Relaxed structures from a DFT study of an O vacancy near the interface of amorphous Al2O3 on amorphous InGa3Zn2O8

They can include metastable forms and reference structures, such as a clean host or a free molecule. Learned potentials proposed many of the starting structures, and made any amorphous part.

A reaction's end (Al52Ga30H2In10O157Zn20), relaxed in HSE06:
271
Lattice="11 0 0 0 11 0 0 0 25.3497" pbc="T T T"
Ga 8.344 3.923 0.201
O 7.831 9.348 0.198
O 0.249 9.885 0.265
In 2.517 3.901 0.403
Zn 7.493 0.293 0.701
Zn 3.554 0.648 0.682
O 5.569 7.196 0.653
Ga 9.552 9.083 0.898
Ga 5.521 5.26 0.977
Ga 3.44 7.351 1.011
O 3.664 5.472 1.113
O 8.907 5.496 1.084
O 5.763 3.193 1.21
In 10.941 6.188 1.189
O 1.497 7.706 1.165
O 8.985 2.847 1.557
Zn 10.932 2.867 1.637
O 0.305 0.976 1.729
O 2.946 2.291 1.662
O 3.268 10.072 1.745
Zn 1.412 9.691 1.879
O 8.933 10.533 2.109
O 6.237 0.356 2.201
O 0.703 4.498 2.303
O 9.835 7.791 2.285
Ga 6.002 2.102 2.628
Zn 8.237 6.408 2.699
O 5.943 5.559 2.819
O 3.914 7.798 2.814
Ga 10.229 0.376 3.124
O 7.21 7.981 3.158
Zn 8.712 3.618 3.256
Ga 2.799 2.012 3.449
Ga 5.574 7.311 3.502
Ga 3.815 9.831 3.477
In 7.232 9.999 3.462
O 0.341 9.848 3.564
O 4.618 2.543 3.878
O 7.254 2.464 3.924
Zn 4.743 4.581 3.927
O 0.917 6.768 3.917
Ga 10.665 8.101 3.916
Ga 1.211 4.846 4.032
O 2.854 0.344 4.112
O 8.689 5.231 4.211
O 9.946 1.853 4.252
Zn 2.773 7.143 4.399
O 5.384 9.683 4.406
O 1.692 2.945 4.531
O 3.042 5.198 4.595
O 8.611 10.686 4.876
O 2.934 8.932 5.092
Zn 1.567 10.362 5.105
Ga 8.238 1.508 5.198
O 5.071 7.198 5.315
Ga 5.441 2.431 5.592
O 5.881 4.256 5.632
O 9.951 8.052 5.574
Zn 10.744 2.856 5.811
O 0.439 4.707 5.751
O 6.595 1.108 6.098
In 7.811 4.977 6.078
Ga 4.587 8.902 6.087
In 2.39 3.892 6.449
O 8.723 2.888 6.45
Zn 10.736 6.386 6.474
Zn 4.799 5.777 6.585
In 8.992 9.552 6.628
O 0.493 10.408 6.634
O 4.015 2.499 6.759
O 6.978 9.118 7.103
O 4.493 10.489 7.107
O 9.114 5.853 7.331
O 1.038 2.494 7.402
O 1.169 7.218 7.483
Ga 6.297 10.821 7.54
O 3.335 5.228 7.648
Ga 0.788 8.924 7.745
Zn 1.576 0.594 7.82
O 6.348 5.873 7.771
O 8.612 0.221 8.003
O 4.186 8.11 7.968
In 8.122 2.29 8.402
Ga 4.439 2.053 8.482
O 10.047 9.069 8.516
Zn 2.735 6.784 8.642
O 6.165 1.391 8.668
In 6.205 7.847 8.754
O 1.967 9.766 8.832
Ga 3.857 9.864 8.885
O 3.21 0.89 9.108
Zn 8.967 5.263 9.105
Ga 0.516 2.731 9.199
O 9.827 3.369 9.306
Ga 5.814 4.893 9.276
O 0.208 0.879 9.438
O 5.727 9.891 9.446
O 7.423 4.012 9.499
O 4.616 3.5 9.616
Ga 9.631 10.914 9.602
O 7.851 7.395 9.944
Ga 9.567 7.995 9.943
O 1.729 3.847 10.035
O 5.125 6.405 10.083
O 10.157 6.311 10.32
O 8.38 1.172 10.436
Zn 1.87 0.199 10.544
Zn 6.5 0.389 10.463
O 2.065 6.963 10.578
Ga 3.342 3.566 10.94
O 9.806 9.548 11.012
O 3.269 9.685 11.046
In 0.768 5.385 11.204
In 8.967 3.007 11.301
Zn 7.873 6.49 11.734
Ga 2.273 8.326 11.822
Ga 4.593 6.556 11.851
O 10.788 3.57 12.006
O 5.648 0.797 12.09
O 3.709 4.981 12.062
H 10.573 0.742 12.232
O 8.143 4.643 12.215
H 9.835 0.724 12.38
O 3.405 2.445 12.374
O 6.191 7.095 12.505
Zn 4.137 10.718 12.506
Ga 1.827 1.408 12.602
Ga 9.944 9.123 12.847
O 3.571 7.657 12.996
O 8.587 7.91 13.048
O 0.689 8.298 12.955
O 0.678 5.525 13.291
Ga 6.389 1.673 13.486
O 2.502 10.87 13.534
O 8.266 1.841 13.584
Zn 4.203 3.871 13.603
O 6.164 3.495 13.712
Ga 6.854 8.288 13.726
Al 0.091 3.892 13.778
Al 7.844 4.16 13.867
O 1.013 2.354 13.966
O 6.55 10.048 13.983
Al 0.744 6.985 14.227
O 9.803 10.131 14.421
O 9.491 3.95 14.62
O 7.506 5.626 14.846
Al 3.787 7.457 14.839
Ga 9.317 0.923 14.869
O 4.253 5.651 14.954
O 5.582 1.34 15.199
O 2.132 6.745 15.224
O 5.822 7.595 15.198
Al 2.212 10.388 15.187
O 10.373 7.269 15.287
O 3.499 9.181 15.279
O 3.297 3.345 15.411
Al 6.423 10.811 15.531
Al 1.473 2.419 15.731
O 0.861 4.178 15.67
Al 5.868 5.786 15.677
Al 2.578 5.043 15.75
Al 8.816 6.486 15.756
Al 10.043 8.984 15.924
O 2.322 0.909 16.048
O 10.495 1.849 16.031
O 0.769 9.613 16
O 8.043 0.288 16.105
O 8.337 8.219 16.097
Al 4.803 2.689 16.167
Al 9.831 3.543 16.402
O 5.83 4.125 16.515
O 5.772 9.724 16.701
Al 6.686 8.172 16.826
O 9.065 5.165 16.944
O 8.128 2.858 17.009
Al 4.133 9.209 16.955
O 4.135 7.49 17.121
O 6.79 6.337 17.227
Al 7.363 4.427 17.386
O 2.602 5.203 17.521
Al 7.998 1.222 17.62
O 4.37 1.938 17.669
O 1.613 2.541 17.731
O 2.931 10.175 17.653
Al 1.204 9.592 17.753
Al 2.75 1.008 17.896
Al 2.88 6.846 18.139
O 10.285 9.106 18.081
O 10.425 3.473 18.191
O 1.479 7.918 18.215
O 6.58 0.589 18.414
Al 1.285 4.276 18.36
O 9.445 0.834 18.531
Al 0.012 1.782 18.48
O 0.96 0.185 18.556
O 0.243 5.702 18.608
O 6.977 8.474 18.557
Al 9.578 5.035 18.959
Al 7.356 6.771 19
Al 10.852 7.41 18.958
O 7.601 4.757 19.115
O 9.108 6.83 19.094
Al 5.186 1.51 19.224
Al 9.567 10.248 19.332
O 4.724 9.315 19.544
Al 6.445 9.956 19.525
O 3.443 0.914 19.664
O 3.511 6.717 19.766
O 1.982 4.205 20.075
O 6.027 6.392 20.124
O 0.566 1.883 20.208
O 6.036 2.855 20.152
O 8.086 10.165 20.234
Al 1.079 0.139 20.448
Al 6.206 4.645 20.549
Al 4.942 7.796 20.556
O 2.177 9.723 20.589
O 5.718 0.402 20.662
O 9.871 4.672 20.681
O 0.276 7.467 20.678
Al 3.855 10.443 20.662
O 10.553 10.28 20.755
Al 3.017 5.45 20.854
Al 1.384 2.989 21.24
O 4.442 4.546 21.405
O 6.339 8.716 21.353
Al 6.64 1.748 21.496
Al 0.128 5.796 21.543
Al 1.802 8.135 21.523
O 3.679 8.185 21.843
O 1.881 6.23 21.943
Al 7.711 9.604 21.872
O 8.315 2.326 21.96
O 7.256 4.843 22.039
Al 8.935 4.175 22.129
O 1.067 0.409 22.251
O 2.753 2.412 22.258
O 0.503 3.958 22.383
O 3.958 10.897 22.488
Al 10.709 10.17 22.571
Al 4.202 3.332 22.664
O 9.173 9.046 22.7
O 7.178 0.112 22.828
O 9.859 6.007 22.769
O 5.682 2.39 22.856
Al 2.535 0.79 23.041
O 0.899 8.825 23.026
Al 6.631 5.747 23.435
O 5.081 6.408 23.352
Al 8.523 1.385 23.47
Al 9.318 7.459 23.524
Al 4.264 7.907 23.459
Al 5.435 10.826 23.499
O 10.008 0.468 23.861
O 9.307 3.715 23.918
O 7.635 7.112 23.98
O 5.481 9.134 24.036
Al 0.075 3.94 24.051
O 4.092 3.46 24.417
O 2.961 8.034 24.635
O 2.123 0.516 24.692
Al 5.736 2.573 24.786
O 6.666 4.589 24.832
Al 1.124 8.392 24.772
O 5.15 0.835 24.918
O 7.549 1.899 24.866
O 0.948 5.131 24.988
O 10.329 7.702 24.96
Al 6.629 8.186 25.011
O 0.557 2.573 25.052
Al 0.415 0.737 25.216

A reaction's end (Al52Ga30H2In10O157Zn20), relaxed in HSE06:
271
Lattice="11 0 0 0 11 0 0 0 25.3497" pbc="T T T"
Ga 8.346 3.904 0.197
O 7.838 9.349 0.221
O 0.269 9.889 0.278
In 2.519 3.883 0.392
Zn 7.478 0.289 0.672
Zn 3.577 0.648 0.663
O 5.58 7.179 0.678
Ga 9.566 9.084 0.906
Ga 5.527 5.237 0.954
Ga 3.445 7.324 0.995
O 3.67 5.449 1.121
O 8.928 5.469 1.1
O 5.77 3.181 1.191
In 10.955 6.184 1.2
O 1.505 7.7 1.18
O 8.974 2.83 1.57
Zn 10.919 2.867 1.631
O 0.333 0.983 1.733
O 2.957 2.279 1.656
O 3.278 10.084 1.743
Zn 1.429 9.672 1.884
O 8.959 10.533 2.12
O 6.249 0.339 2.193
O 0.706 4.481 2.305
O 9.847 7.791 2.3
Ga 6.011 2.088 2.602
Zn 8.269 6.399 2.697
O 5.968 5.516 2.793
O 3.931 7.786 2.785
Ga 10.265 0.372 3.115
O 7.231 7.969 3.115
Zn 8.676 3.641 3.238
Ga 2.8 1.992 3.437
Ga 5.602 7.274 3.419
In 7.269 9.981 3.437
Ga 3.847 9.836 3.456
O 0.358 9.834 3.58
O 4.622 2.535 3.843
O 7.252 2.447 3.919
Zn 4.734 4.575 3.894
O 0.91 6.742 3.893
Ga 10.671 8.086 3.934
Ga 1.211 4.824 4.03
O 2.88 0.332 4.13
O 8.693 5.228 4.228
O 9.962 1.82 4.268
Zn 2.766 7.118 4.309
O 5.417 9.662 4.378
O 1.706 2.932 4.531
O 3.045 5.191 4.589
O 8.598 10.654 4.908
O 2.959 8.885 5.044
Zn 1.601 10.311 5.098
Ga 8.261 1.49 5.18
O 5.156 7.142 5.248
Ga 5.455 2.435 5.538
O 5.88 4.248 5.604
O 9.998 8.036 5.616
Zn 10.695 2.878 5.813
O 0.445 4.696 5.751
Ga 4.618 8.805 5.995
O 6.603 1.113 6.07
In 7.802 4.957 6.091
In 2.388 3.865 6.439
O 8.695 2.872 6.45
Zn 4.803 5.77 6.548
Zn 10.724 6.342 6.532
O 4.022 2.457 6.707
In 9.059 9.554 6.665
O 0.578 10.325 6.673
O 4.54 10.41 6.994
O 7.056 9.123 7.211
O 0.971 2.492 7.387
O 9.105 5.788 7.37
Ga 6.313 10.803 7.402
O 1.194 7.125 7.53
Zn 1.53 0.62 7.737
O 3.392 5.146 7.654
O 6.326 5.816 7.785
O 4.23 8.014 7.833
Ga 0.819 8.835 7.797
O 8.773 0.254 7.977
Ga 4.43 1.954 8.411
In 8.076 2.228 8.41
O 6.134 1.238 8.647
O 10.085 9.034 8.561
Zn 2.783 6.705 8.657
Ga 3.872 9.788 8.682
In 6.173 7.786 8.785
O 3.162 0.76 8.891
O 2.052 9.533 8.915
Ga 0.413 2.732 9.171
Ga 5.691 4.784 9.23
Zn 8.868 5.244 9.167
O 9.717 3.299 9.341
O 0.28 0.85 9.493
O 7.312 3.928 9.508
O 4.526 3.342 9.617
O 5.537 9.742 9.579
Ga 9.633 10.899 9.662
O 1.624 3.903 9.912
O 7.846 7.3 9.921
O 4.973 6.274 10.032
Ga 9.551 7.961 9.982
O 10.238 6.298 10.231
Zn 1.902 0.093 10.387
O 8.297 1.046 10.438
Zn 6.361 0.296 10.521
O 2.258 6.873 10.712
Ga 3.148 3.339 10.846
O 9.771 9.511 11.056
In 0.765 5.363 11.2
O 2.959 9.798 11.333
In 8.817 2.941 11.351
O 2.597 1.761 11.58
Zn 7.664 6.494 11.742
Ga 4.293 6.444 11.751
H 0.154 0.568 11.907
O 5.354 1.025 12.007
O 10.767 3.41 11.961
O 3.532 4.69 12.045
Ga 2.169 8.309 11.955
O 8.239 4.769 12.203
O 5.932 7.098 12.393
Zn 3.766 0.105 12.522
Ga 1.164 1.375 12.781
Ga 9.829 9.059 12.911
O 8.413 7.908 13.001
O 0.566 8.194 12.97
O 3.403 7.472 13.075
O 7.918 2.339 13.185
Ga 6.152 1.951 13.34
O 0.608 5.469 13.295
O 2.129 0.004 13.602
H 9.981 1.364 13.618
Ga 6.661 8.311 13.593
O 5.93 3.756 13.718
Al 10.936 3.876 13.67
Al 7.8 4.131 13.797
Zn 4.081 4.22 13.792
O 6.545 10.097 13.816
O 1.13 2.645 14.086
Al 0.69 6.918 14.253
O 9.82 9.931 14.54
O 9.49 3.902 14.672
O 7.511 5.603 14.833
Al 3.718 7.485 14.909
Ga 9.64 0.797 14.988
O 5.569 1.423 15.092
O 4.21 5.719 15.095
O 5.811 7.617 15.154
O 3.461 9.273 15.174
Al 2.13 10.451 15.24
O 2.062 6.749 15.289
O 10.354 7.193 15.333
Al 6.488 10.898 15.342
O 3.277 3.425 15.485
Al 5.898 5.794 15.667
Al 8.774 6.471 15.779
Al 1.504 2.506 15.881
Al 2.524 5.108 15.92
O 8.087 0.409 15.976
Al 10.075 8.884 16.027
O 2.359 0.966 16.087
O 0.851 4.246 16.068
O 0.78 9.617 16.088
Al 4.817 2.722 16.162
O 8.357 8.198 16.155
O 10.658 1.846 16.274
Al 9.909 3.59 16.467
O 5.856 4.133 16.518
O 5.821 9.813 16.545
Al 6.686 8.224 16.768
Al 4.17 9.334 16.815
O 8.174 2.871 17.04
O 9.054 5.177 16.977
O 4.095 7.62 17.051
O 6.77 6.375 17.206
Al 7.383 4.417 17.397
Al 8.032 1.226 17.571
O 4.423 1.95 17.66
O 2.681 5.291 17.654
O 2.992 10.207 17.66
O 1.692 2.566 17.835
Al 1.262 9.611 17.818
Al 2.793 1.044 17.939
O 10.291 9.089 18.106
Al 2.947 6.952 18.195
O 10.425 3.495 18.278
Al 1.259 4.329 18.328
O 1.507 7.953 18.292
O 6.61 0.597 18.373
Al 0.019 1.786 18.438
O 9.442 0.792 18.522
O 6.932 8.53 18.503
O 0.992 0.196 18.581
O 0.214 5.75 18.6
Al 9.566 5.069 18.985
Al 7.343 6.826 18.968
Al 10.849 7.433 18.993
O 7.593 4.791 19.117
O 9.087 6.872 19.124
Al 5.23 1.546 19.224
Al 9.554 10.227 19.349
Al 6.463 10.041 19.446
O 4.792 9.348 19.639
O 3.512 0.935 19.674
O 3.557 6.79 19.818
O 6.058 2.899 20.141
O 1.948 4.265 20.084
O 6.05 6.44 20.124
O 0.553 1.886 20.214
O 8.068 10.081 20.241
Al 1.053 0.16 20.468
Al 6.229 4.692 20.536
Al 4.987 7.831 20.644
O 2.179 9.753 20.593
O 5.806 0.449 20.652
O 9.869 4.714 20.705
O 0.278 7.485 20.711
Al 3.858 10.462 20.68
Al 3.022 5.481 20.845
O 10.536 10.29 20.774
Al 1.373 3.019 21.216
O 4.451 4.575 21.392
Al 6.662 1.807 21.487
Al 1.815 8.152 21.543
Al 0.146 5.809 21.563
O 6.333 8.633 21.573
O 3.672 8.234 21.887
Al 7.706 9.58 21.9
O 8.333 2.339 21.972
O 7.265 4.864 22.043
O 1.899 6.254 21.958
Al 8.947 4.199 22.146
O 2.753 2.432 22.236
O 1.068 0.409 22.269
O 0.508 3.972 22.39
O 3.987 10.935 22.483
Al 4.204 3.354 22.645
Al 10.712 10.168 22.589
O 9.185 9.047 22.725
O 5.695 2.425 22.846
O 9.884 6.013 22.805
O 7.201 0.099 22.862
Al 2.545 0.815 23.031
O 0.907 8.834 23.045
Al 6.636 5.766 23.436
O 5.078 6.414 23.386
Al 8.528 1.371 23.468
Al 9.323 7.462 23.545
Al 4.277 7.924 23.482
Al 5.457 10.816 23.502
O 10.018 0.469 23.88
O 9.318 3.73 23.929
O 7.646 7.109 24.019
Al 0.082 3.957 24.055
O 5.454 9.153 24.124
O 4.092 3.462 24.404
O 2.959 8.024 24.647
O 2.142 0.534 24.686
Al 5.746 2.585 24.761
O 6.673 4.585 24.823
Al 1.13 8.39 24.781
O 5.176 0.846 24.91
O 7.565 1.913 24.862
O 0.964 5.139 24.997
O 10.336 7.707 24.983
Al 6.632 8.185 25.036
O 0.564 2.583 25.056
Al 0.433 0.741 25.213
